Relaxed structures: F-43m ZnTe(111)B on P-3m1 Ge2Sb2Te5(0001)

4 cells of ZnTe(111)B on 4 of Ge2Sb2Te5(0001), with [1-10] along [11-20]; the film is strained by −1.4% and −1.4% in the plane and +0.9% along its normal. The learned potential PET-MAD placed the film on the substrate, for up to three pairs of terminations. DFT then relaxed up to 6 Å on each side of the interface, with the rest of the substrate held and the rest of the film rigid, and the same atoms of each slab alone.

The strained slab of F-43m ZnTe(111)B alone (28 Te and 28 Zn atoms), relaxed in r2SCAN+rVV10:
56
Lattice="8.4865 0 0 -4.2433 7.3495 0 0 0 35.84" pbc="T T F"
Te 0.009 4.841 7.074
Te 2.072 1.14 7.238
Te 6.458 1.118 7.245
Te 4.249 4.914 7.243
Zn 4.266 2.389 7.84
Zn -1.95 3.712 8.275
Zn 1.968 3.717 8.276
Zn 0.009 7.105 8.273
Zn 4.265 7.293 8.487
Te 2.138 3.611 10.927
Te 6.396 3.609 10.929
Te 0.024 7.274 10.927
Te 4.269 7.281 11.043
Zn 0.023 2.382 11.868
Zn 4.267 2.382 11.868
Zn -2.098 6.057 11.868
Zn 2.145 6.057 11.868
Te 0.023 2.382 14.502
Te 4.267 2.382 14.502
Te -2.098 6.057 14.502
Te 2.145 6.057 14.502
Zn 2.145 1.157 15.415
Zn 6.388 1.157 15.415
Zn 0.023 4.832 15.415
Zn 4.267 4.832 15.415
Te 2.145 1.157 18.048
Te 6.388 1.157 18.048
Te 0.023 4.832 18.048
Te 4.267 4.832 18.048
Zn 2.145 3.607 18.962
Zn 6.388 3.607 18.962
Zn 0.023 7.282 18.962
Zn 4.267 7.282 18.962
Te 2.145 3.607 21.595
Te 6.388 3.607 21.595
Te 0.023 7.281 21.595
Te 4.267 7.281 21.595
Zn 0.023 2.382 22.509
Zn 4.267 2.382 22.509
Zn -2.098 6.057 22.509
Zn 2.145 6.057 22.509
Te 0.024 2.377 25.126
Te -2.105 6.065 25.126
Te 2.154 6.064 25.126
Te 4.267 2.385 25.16
Zn 0.026 4.836 25.998
Zn 2.137 1.156 26.093
Zn 6.399 1.155 26.09
Zn 4.269 4.846 26.091
Te 1.91 1.028 28.735
Te 6.613 1.029 28.733
Te 0.026 4.835 28.667
Te 4.265 5.101 28.732
Zn 4.261 0.12 28.765
Zn 2.306 3.516 28.768
Zn 6.231 3.521 28.767

The interface (16 Ge, 16 Sb, 68 Te and 28 Zn atoms), relaxed in r2SCAN+rVV10:
128
Lattice="8.4865 0 0 -4.2433 7.3495 0 0 0 76.8" pbc="T T F"
Te 2.125 1.227 8.382
Te 6.368 1.227 8.382
Te 0.003 4.902 8.382
Te 4.247 4.902 8.382
Sb 0.006 0.004 10.087
Sb 4.249 0.004 10.087
Sb -2.116 3.679 10.087
Sb 2.127 3.679 10.087
Te 0.002 2.452 12.103
Te 4.245 2.452 12.103
Te -2.12 6.127 12.103
Te 2.124 6.127 12.103
Ge 2.122 1.225 13.763
Ge 6.365 1.225 13.763
Ge 0 4.9 13.763
Ge 4.243 4.9 13.763
Te 0 0 15.482
Te 4.243 0 15.482
Te -2.122 3.675 15.482
Te 2.122 3.675 15.482
Ge 0 2.45 17.201
Ge 4.243 2.45 17.201
Ge -2.122 6.125 17.201
Ge 2.122 6.125 17.201
Te 2.122 1.225 18.86
Te 6.365 1.225 18.86
Te 0 4.9 18.86
Te 4.243 4.9 18.86
Sb 0 0 20.889
Sb 4.243 0 20.889
Sb -2.122 3.675 20.889
Sb 2.122 3.675 20.889
Te 0 2.45 22.592
Te 4.243 2.45 22.592
Te -2.122 6.125 22.592
Te 2.122 6.125 22.592
Te 2.122 1.225 25.702
Te 6.365 1.225 25.702
Te 0 4.9 25.702
Te 4.243 4.9 25.702
Sb 0 0 27.405
Sb 4.243 0 27.405
Sb -2.122 3.675 27.405
Sb 2.122 3.675 27.405
Te 0 2.45 29.434
Te 4.243 2.45 29.434
Te -2.122 6.125 29.434
Te 2.122 6.125 29.434
Ge 2.122 1.225 31.093
Ge 6.365 1.225 31.093
Ge 0 4.9 31.093
Ge 4.243 4.9 31.093
Te 0 0 32.812
Te 4.243 0 32.812
Te -2.122 3.675 32.812
Te 2.122 3.675 32.812
Ge 0 2.45 34.531
Ge 4.243 2.45 34.531
Ge -2.122 6.125 34.531
Ge 2.122 6.125 34.531
Te 2.14 1.225 36.204
Te 6.382 1.214 36.192
Te 0.025 4.884 36.211
Te 4.252 4.883 36.204
Sb 4.226 0.011 38.209
Sb 8.469 0.009 38.2
Sb 2.1 3.685 38.215
Sb 6.345 3.682 38.209
Te -0.008 2.423 39.917
Te 4.283 2.424 39.926
Te -2.106 6.114 39.904
Te 2.139 6.142 39.917
Te 2.123 1.281 43.048
Te 4.188 4.856 43.047
Te 0.063 4.854 43.055
Zn 2.126 3.663 44.167
Zn -2.122 4.219 44.224
Zn -3.758 7.06 44.227
Zn -0.48 7.063 44.225
Te 6.365 3.644 46.781
Te 2.123 3.662 46.792
Te 0.016 7.347 46.783
Te 4.226 7.347 46.783
Zn 0.02 2.452 47.691
Zn 4.221 2.452 47.691
Zn -2.124 6.114 47.694
Zn 2.119 6.088 47.691
Te 0.005 2.434 50.327
Te 4.248 2.434 50.327
Te -2.117 6.109 50.327
Te 2.127 6.109 50.327
Zn 2.127 1.209 51.24
Zn 6.37 1.209 51.24
Zn 0.005 4.884 51.24
Zn 4.248 4.884 51.24
Te 2.127 1.209 53.873
Te 6.37 1.209 53.873
Te 0.005 4.884 53.873
Te 4.248 4.884 53.873
Zn 2.127 3.659 54.787
Zn 6.37 3.659 54.787
Zn 0.005 7.334 54.787
Zn 4.248 7.334 54.787
Te 2.127 3.659 57.42
Te 6.37 3.659 57.42
Te 0.005 7.333 57.42
Te 4.248 7.333 57.42
Zn 0.005 2.434 58.334
Zn 4.248 2.434 58.334
Zn -2.117 6.109 58.334
Zn 2.127 6.109 58.334
Te 0.005 2.434 60.967
Te 4.248 2.434 60.967
Te -2.117 6.109 60.967
Te 2.127 6.109 60.967
Zn 2.129 1.21 61.825
Zn 6.371 1.219 61.848
Zn 4.256 4.881 61.833
Zn -0.003 4.879 61.857
Te 2.143 1.205 64.547
Te 6.382 1.382 64.536
Te 4.406 4.796 64.494
Te -0.147 4.786 64.554
Zn 2.14 3.761 64.811
Zn 0.111 7.275 64.814
Zn 4.172 7.275 64.799
Zn 6.356 3.658 66.076
Te 6.049 3.765 68.449

The strained slab of F-43m ZnTe(111)B alone (28 Te and 28 Zn atoms), relaxed in r2SCAN+rVV10:
56
Lattice="8.4865 0 0 -4.2433 7.3495 0 0 0 40.32" pbc="T T F"
Te 2.11 1.285 7.459
Te 0.057 4.853 7.458
Te 4.174 4.86 7.458
Zn 2.115 3.666 8.593
Zn -2.13 4.229 8.636
Zn -3.762 7.058 8.642
Zn -0.496 7.059 8.635
Te 6.362 3.643 11.191
Te 2.119 3.66 11.213
Te 0.011 7.343 11.191
Te 4.226 7.343 11.197
Zn 0.014 2.448 12.108
Zn 4.22 2.447 12.108
Zn -2.125 6.11 12.113
Zn 2.115 6.088 12.108
Te 0.004 2.426 14.742
Te 4.247 2.426 14.742
Te -2.118 6.101 14.742
Te 2.125 6.101 14.742
Zn 2.125 1.201 15.655
Zn 6.368 1.201 15.655
Zn 0.004 4.876 15.655
Zn 4.247 4.876 15.655
Te 2.125 1.201 18.288
Te 6.369 1.201 18.288
Te 0.004 4.876 18.288
Te 4.247 4.876 18.288
Zn 2.125 3.651 19.202
Zn 6.368 3.651 19.202
Zn 0.004 7.326 19.202
Zn 4.247 7.326 19.202
Te 2.125 3.651 21.835
Te 6.369 3.651 21.835
Te 0.004 7.326 21.835
Te 4.247 7.326 21.835
Zn 0.004 2.426 22.748
Zn 4.247 2.426 22.748
Zn -2.118 6.101 22.748
Zn 2.125 6.101 22.748
Te 0.004 2.426 25.382
Te 4.247 2.426 25.382
Te -2.118 6.101 25.382
Te 2.125 6.101 25.382
Zn 2.128 1.202 26.24
Zn 4.255 4.873 26.247
Zn 6.37 1.212 26.263
Zn -0.004 4.871 26.272
Te 4.404 4.789 28.908
Te 2.141 1.198 28.962
Te 6.381 1.374 28.951
Te -0.148 4.779 28.969
Zn 2.138 3.753 29.226
Zn 0.11 7.268 29.229
Zn 4.17 7.268 29.213
Zn 6.355 3.651 30.491
Te 6.048 3.758 32.863
